Relaxed structures from a DFT study of the aqueous cleavage of the Si-N bond of Si(NH2)(OH)2-NH2 (a cluster model of silicon nitride) by acid hydrolysis with H3O⁺; 3 further explicit waters

They can include metastable forms and fragments. Learned potentials proposed many of the starting structures.

The reactants' complex (15 H, 2 N, 6 O and 1 Si atoms, charge +1, singlet), relaxed in B3LYP-D4 in a continuum of water:
24
pbc="F F F"
N 1.448 1.215 1.202
Si 1.201 -0.619 1.319
O 1.675 -1.154 -0.128
O -0.359 -0.759 1.721
N 2.155 -1.28 2.527
O -2.205 0.204 0.04
O -1.967 -1.404 -2.17
O 0.532 -0.117 -2.265
O -0.382 2.069 -0.786
H 2.412 1.463 0.945
H 1.252 1.691 2.092
H 1.269 -0.777 -0.97
H -1.079 -0.402 1.131
H 3.142 -1.486 2.394
H 1.889 -1.259 3.508
H -3.115 0.306 0.358
H -2.248 -0.4 -0.741
H -1.188 1.581 -0.494
H -2.582 -1.285 -2.913
H -1.955 -2.361 -2.003
H 0.264 0.762 -1.915
H -0.317 -0.608 -2.337
H 0.82 1.65 0.484
H -0.663 2.971 -0.998

The products' complex (15 H, 2 N, 6 O and 1 Si atoms, charge +1, singlet), relaxed in B3LYP-D4 in a continuum of water:
24
pbc="F F F"
N -0.332 0.461 1.569
Si -1.483 1.044 0.067
O -2.533 1.594 -1.19
O -2.318 1.893 1.241
N 0.281 -2.472 -0.694
O 2.608 1.175 -0.2
O -0.058 1.66 -0.595
O -1.771 -0.608 -0.158
O 2.377 -1.356 0.766
H 0.427 -0.169 1.293
H -0.877 -0.03 2.284
H -2.333 1.279 -2.083
H -3.07 2.394 0.892
H 1.128 -2.122 -0.178
H -0.515 -1.818 -0.512
H 0.477 -2.505 -1.7
H 0.107 1.26 2.035
H 3.229 -1.815 0.799
H -0.188 2.167 -1.41
H 1.656 1.379 -0.373
H 3.045 1.253 -1.062
H -2.464 -0.793 -0.81
H 2.568 -0.457 0.39
H 0.038 -3.414 -0.37

An intermediate (15 H, 2 N, 6 O and 1 Si atoms, charge +1, singlet), relaxed in B3LYP-D4 in a continuum of water:
24
pbc="F F F"
N -0.76 -0.755 -1.178
Si -1.011 -0.322 0.687
O -1.136 1.284 0.234
O -2.367 -1.28 0.647
N -1.315 0.137 2.581
O 1.806 0.372 -2.217
O 0.444 -0.924 1.153
O 1.118 2.585 -0.807
O 2.391 -1.711 -0.55
H 0.076 -0.327 -1.609
H -1.566 -0.454 -1.735
H -1.445 1.934 0.882
H -2.901 -1.394 1.447
H -0.59 0.771 2.934
H -2.217 0.589 2.772
H 2.097 0.575 -3.118
H -0.675 -1.766 -1.321
H -1.274 -0.695 3.18
H 2.222 -2.543 -1.017
H 1.701 2.779 -0.057
H 0.319 2.171 -0.408
H 1.672 1.242 -1.76
H 1.109 -1.26 0.497
H 2.301 -1.007 -1.236

An intermediate (15 H, 2 N, 6 O and 1 Si atoms, charge +1, singlet), relaxed in B3LYP-D4 in a continuum of water:
24
pbc="F F F"
N -0.742 0.834 -0.736
Si -0.272 -0.827 -0.581
O 0.707 -1.582 -1.691
O -0.885 -1.716 0.682
N -1.799 -1.41 -1.625
O 0.617 0.826 2.691
O 3.121 0.975 -0.763
O 1.216 -0.342 0.459
O -1.861 1.509 1.797
H -0.015 1.543 -0.655
H -1.394 1.105 -1.47
H 1.658 -1.605 -1.508
H -1.842 -2.433 -1.68
H -1.773 -1.068 -2.592
H -2.692 -1.103 -1.225
H -0.362 -1.759 1.495
H -0.316 1.117 2.511
H 1.025 0.11 1.353
H 2.834 1.263 -1.645
H 0.559 0.205 3.434
H 3.901 0.42 -0.925
H 1.955 0.17 0.001
H -2.061 2.457 1.809
H -1.581 1.312 0.865

An intermediate (15 H, 2 N, 6 O and 1 Si atoms, charge +1, singlet), relaxed in B3LYP-D4 in a continuum of water:
24
pbc="F F F"
N -1.527 0.118 1.107
Si -1.012 0.521 -0.516
O -1.78 1.712 -1.413
O 0.065 -0.495 -1.282
N -2.414 -0.694 -1.227
O 2.124 0.415 1.266
O 0.554 -1.371 2.261
O 2.971 -0.451 -1.065
O 0.295 1.595 0.066
H -1.374 0.832 1.818
H -2.444 -0.3 1.256
H -1.332 2.57 -1.422
H 1.02 -0.312 -1.219
H -2.316 -1.653 -0.879
H -3.364 -0.387 -0.998
H 2.605 0.025 0.475
H 1.616 -0.358 1.711
H 0.012 2.399 0.528
H -0.263 -0.977 1.837
H 0.658 -2.249 1.862
H 3.361 -1.334 -1.173
H 3.559 0.151 -1.548
H 1.351 0.991 0.803
H -2.364 -0.75 -2.248

An intermediate (15 H, 2 N, 6 O and 1 Si atoms, charge +1, singlet), relaxed in B3LYP-D4 in a continuum of water:
24
pbc="F F F"
N -1.541 -0.003 -2.302
Si -0.327 0.324 -0.823
O 0.325 -1.177 -1.129
O 0.277 1.612 -1.682
N -1.64 0.456 0.297
O 0.772 -1.023 2.561
O 0.867 0.658 0.589
O 3.374 1.114 -0.011
O -1.701 -1.917 1.856
H -1.026 -0.194 -3.168
H -2.152 0.797 -2.498
H 1.046 -1.466 -0.553
H 0.938 2.175 -1.253
H -1.498 1.041 1.12
H -2.583 0.602 -0.058
H 0.726 -0.606 3.435
H 3.58 2.063 -0.022
H -0.115 -1.444 2.418
H 0.846 0.032 1.393
H 1.834 0.826 0.357
H 3.594 0.802 -0.904
H -2.151 -0.813 -2.145
H -1.766 -1.151 1.227
H -1.677 -2.706 1.294

An intermediate (15 H, 2 N, 6 O and 1 Si atoms, charge +1, singlet), relaxed in B3LYP-D4 in a continuum of water:
24
pbc="F F F"
N 2.389 0.211 1.426
Si 0.561 -0.455 1.024
O 1.108 -0.603 -0.543
O 0.908 -1.673 2.122
N -0.084 1.087 1.544
O -2.123 0.07 -1.33
O -0.464 -1.192 -2.926
O -1.057 -1.09 0.599
O -1.078 2.349 -0.75
H 2.617 1.067 0.911
H 3.094 -0.483 1.163
H 0.501 -0.922 -1.235
H 0.234 -2.364 2.196
H -0.378 2.627 -1.361
H 0.487 1.701 2.123
H -1.748 -0.442 -0.473
H 2.532 0.411 2.421
H -1.762 1.025 -1.218
H -0.739 -2.077 -3.217
H -0.09 -0.766 -3.715
H -1.601 -0.348 -2.081
H -0.605 1.999 0.061
H -1.031 1.073 1.921
H -1.673 -1.208 1.338
